Relaxed surfaces of Sc5Bi4Se (I4/mmm)

Miller indices refer to the conventional cell with roughly a = 4.2 Å, c = 29.6 Å. A slab's termination, or an adsorbate's site, needn't be the most stable one. Unless it was free, the lattice is the bulk crystal's, which may come from another functional.

A (110) slab (16 Bi, 20 Sc and 4 Se atoms), relaxed in r2SCAN+rVV10:
40
Lattice="5.8936 0 0 -2.9468 14.6834 0 0 0 23.7405" pbc="T T F"
Bi 0 2.839 7.171
Bi 2.947 5.798 7.182
Bi 0 8.886 7.182
Bi 2.947 11.845 7.171
Sc 0 5.882 7.576
Sc 2.947 8.801 7.576
Se 2.947 0 7.687
Sc 2.947 2.775 7.651
Sc 0 11.909 7.651
Sc 0 0 7.876
Sc 0 2.784 10.285
Sc 2.947 5.912 10.263
Sc 0 8.772 10.263
Sc 2.947 11.899 10.285
Sc 2.947 0 10.447
Se 0 0 10.516
Bi 2.947 2.933 10.5
Bi 0 5.801 10.464
Bi 2.947 8.882 10.464
Bi 0 11.751 10.5
Se 2.947 0 13.225
Bi 0 2.933 13.24
Bi 2.947 11.751 13.24
Sc 0 0 13.293
Bi 2.947 5.801 13.276
Bi 0 8.882 13.276
Sc 2.947 2.784 13.455
Sc 0 5.912 13.478
Sc 2.947 8.772 13.478
Sc 0 11.899 13.455
Sc 2.947 0 15.865
Se 0 0 16.053
Sc 0 2.775 16.089
Sc 2.947 11.909 16.089
Sc 2.947 5.882 16.164
Sc 0 8.801 16.164
Bi 2.947 2.839 16.569
Bi 0 5.798 16.559
Bi 2.947 8.886 16.559
Bi 0 11.845 16.569

A (001) slab (4 Bi, 5 Sc and 1 Se atoms), relaxed in r2SCAN+rVV10 with the first 2 atoms held:
10
Lattice="4.1674 0 0 0 4.1674 0 0 0 26.7163" pbc="T T F"
Bi 0 0 13.439
Sc 2.084 2.084 13.629
Bi 0 0 7.334
Sc 2.084 2.084 7.703
Sc 0 0 10.412
Bi 2.084 2.084 10.607
Se 2.084 2.084 16.318
Sc 0 0 16.388
Sc 2.084 2.084 18.934
Bi 0 0 19.409

A (112) slab (16 Bi, 20 Sc and 4 Se atoms), relaxed in r2SCAN+rVV10:
40
Lattice="5.8936 0 0 0 14.9762 0 0 0 25.8952" pbc="T T F"
Bi 2.947 8.297 7.135
Sc 0 8.497 7.59
Bi 0 11.325 7.751
Sc 2.947 11.143 8.254
Bi 0 1.72 8.937
Se 2.947 13.823 8.871
Sc 0 13.845 9.094
Sc 2.947 1.51 9.425
Bi 2.947 4.492 9.538
Sc 0 4.481 9.976
Sc 2.947 7.417 10.034
Bi 0 7.49 10.296
Sc 0 10.566 10.809
Bi 2.947 10.335 10.986
Se 0 13.226 11.644
Sc 2.947 13.227 11.56
Sc 0 1.016 11.995
Bi 2.947 1.111 12.25
Sc 2.947 4.064 12.606
Bi 0 3.927 12.815
Bi 2.947 6.99 13.08
Sc 0 6.854 13.289
Bi 0 9.806 13.645
Sc 2.947 9.901 13.9
Sc 0 12.667 14.335
Se 2.947 12.667 14.251
Bi 0 0.583 14.91
Sc 2.947 0.351 15.087
Bi 2.947 3.427 15.6
Sc 0 3.5 15.861
Sc 2.947 6.436 15.919
Bi 0 6.425 16.357
Sc 0 9.407 16.47
Sc 2.947 12.048 16.802
Bi 2.947 9.197 16.958
Se 0 12.071 17.024
Sc 0 14.751 17.641
Bi 2.947 14.569 18.144
Sc 2.947 2.42 18.305
Bi 0 2.62 18.76

A (114) slab (16 Bi, 20 Sc and 4 Se atoms), relaxed in r2SCAN+rVV10 with the first 18 atoms held:
40
Lattice="5.8936 0 0 2.9468 15.8221 0 0 0 27.5058" pbc="T T F"
Sc 2.947 3.747 11.802
Bi 5.894 3.871 11.852
Sc 2.947 12.861 12.285
Bi 5.894 13.038 12.356
Bi 2.947 6.532 12.92
Sc 5.894 6.709 12.99
Bi 2.947 15.699 13.423
Sc 2.947 0 13.473
Sc 2.947 9.236 14.005
Se 5.894 9.236 14.005
Sc 5.894 2.65 14.537
Bi 2.947 2.773 14.586
Sc 5.894 11.763 15.019
Bi 2.947 11.94 15.09
Bi 5.894 5.434 15.654
Sc 2.947 5.611 15.725
Bi 5.894 14.601 16.158
Sc 2.947 14.725 16.208
Bi 2.947 8.914 7.361
Sc 5.894 9.142 7.91
Se 5.894 11.515 8.869
Sc 2.947 11.343 9.009
Bi 2.947 14.224 9.404
Sc 5.894 14.083 9.735
Bi 5.894 7.458 10.163
Sc 2.947 7.996 10.265
Bi 2.947 1.132 10.491
Sc 5.894 1.071 10.831
Sc 5.894 10.258 11.384
Se 2.947 10.326 11.471
Sc 5.894 8.228 16.416
Se 2.947 8.147 16.593
Sc 2.947 1.368 17.372
Bi 5.894 1.764 17.375
Sc 2.947 10.656 17.613
Bi 5.894 10.63 18.016
Sc 5.894 13.533 18.834
Bi 2.947 13.234 19.056
Sc 5.894 0.164 19.735
Bi 2.947 0.388 20.207

A (113) slab (32 Bi, 40 Sc and 8 Se atoms), relaxed in r2SCAN+rVV10 with the first 36 atoms held:
80
Lattice="5.8936 0 0 2.9468 30.6686 0 0 0 28.1822" pbc="T T F"
Bi 5.894 2.987 11.683
Sc 2.947 3.115 11.721
Bi 2.947 24.481 11.998
Sc 5.894 24.663 12.053
Sc 5.894 14.969 12.212
Bi 2.947 15.151 12.267
Sc 5.894 5.848 12.544
Bi 2.947 5.976 12.582
Sc 2.947 27.271 12.838
Se 5.894 27.271 12.838
Bi 5.894 17.897 13.093
Sc 2.947 18.025 13.132
Bi 5.894 8.722 13.409
Sc 2.947 8.904 13.464
Sc 5.894 29.879 13.623
Bi 2.947 30.061 13.678
Sc 5.894 20.758 13.955
Bi 2.947 20.886 13.993
Se 2.947 11.512 14.249
Sc 5.894 11.512 14.249
Bi 2.947 2.138 14.504
Sc 5.894 2.266 14.543
Bi 5.894 23.631 14.82
Sc 2.947 23.814 14.875
Sc 2.947 14.12 15.034
Bi 5.894 14.302 15.089
Sc 2.947 4.999 15.366
Bi 5.894 5.127 15.404
Se 2.947 26.421 15.66
Sc 5.894 26.421 15.66
Bi 2.947 17.047 15.915
Sc 5.894 17.175 15.954
Bi 2.947 7.872 16.231
Sc 5.894 8.055 16.286
Sc 2.947 29.029 16.445
Bi 5.894 29.211 16.5
Bi 5.894 19.783 7.29
Sc 2.947 20.041 7.729
Bi 2.947 22.849 8.141
Sc 5.894 22.57 8.424
Bi 2.947 4 8.717
Bi 5.894 25.533 8.951
Sc 5.894 4.299 9.103
Sc 2.947 25.532 9.362
Bi 5.894 7.075 9.586
Sc 2.947 6.783 9.837
Bi 2.947 18.682 10.233
Sc 5.894 19.115 10.218
Se 2.947 28.101 10.198
Bi 2.947 9.765 10.37
Sc 5.894 28.058 10.35
Bi 2.947 0.269 10.611
Sc 5.894 9.784 10.783
Sc 5.894 0.011 10.926
Sc 2.947 21.651 11.078
Bi 5.894 21.814 11.218
Se 5.894 12.367 11.573
Sc 2.947 12.3 11.757
Sc 2.947 19.917 16.683
Se 5.894 10.654 16.874
Sc 2.947 10.73 16.952
Bi 5.894 19.89 17.033
Sc 2.947 1.494 17.281
Bi 5.894 1.251 17.513
Sc 5.894 22.808 17.528
Sc 5.894 13.085 17.862
Bi 2.947 13.632 17.919
Bi 2.947 22.692 17.885
Sc 5.894 4.174 18.101
Sc 2.947 25.581 18.141
Se 5.894 25.425 18.26
Bi 2.947 4.168 18.439
Sc 2.947 7.083 18.939
Sc 5.894 27.864 19.018
Bi 5.894 6.962 19.284
Sc 5.894 9.866 19.416
Bi 2.947 28.17 19.51
Se 2.947 9.714 19.571
Sc 2.947 12.16 20.318
Bi 5.894 12.433 20.844

A (114) slab (16 Bi, 20 Sc and 4 Se atoms), relaxed in r2SCAN+rVV10:
40
Lattice="5.8936 0 0 2.9468 15.8221 0 0 0 25.275" pbc="T T F"
Bi 2.947 9.008 7.186
Bi 5.894 2.147 7.683
Sc 5.894 9.184 7.78
Sc 2.947 2.387 8.186
Bi 2.947 5.108 8.87
Se 5.894 11.493 8.851
Sc 2.947 11.329 8.984
Sc 5.894 4.698 9.193
Bi 2.947 14.159 9.4
Sc 5.894 13.929 9.874
Sc 2.947 7.841 10.025
Bi 5.894 7.579 10.141
Sc 5.894 1.086 10.535
Bi 2.947 0.967 10.712
Se 2.947 10.314 11.409
Sc 5.894 10.304 11.351
Sc 2.947 3.786 11.717
Bi 5.894 3.786 11.936
Sc 2.947 12.958 12.305
Bi 5.894 12.985 12.566
Bi 2.947 6.585 12.709
Sc 5.894 6.612 12.97
Bi 2.947 15.784 13.339
Sc 5.894 15.783 13.558
Sc 2.947 9.266 13.924
Se 5.894 9.256 13.866
Bi 2.947 2.781 14.563
Sc 5.894 2.662 14.74
Bi 2.947 11.99 15.134
Sc 5.894 11.729 15.25
Sc 2.947 5.641 15.401
Bi 5.894 5.411 15.875
Sc 2.947 14.872 16.082
Sc 5.894 8.241 16.291
Se 2.947 8.076 16.424
Bi 5.894 14.462 16.405
Sc 2.947 1.36 17.089
Sc 2.947 10.386 17.495
Bi 5.894 1.601 17.592
Bi 5.894 10.561 18.089
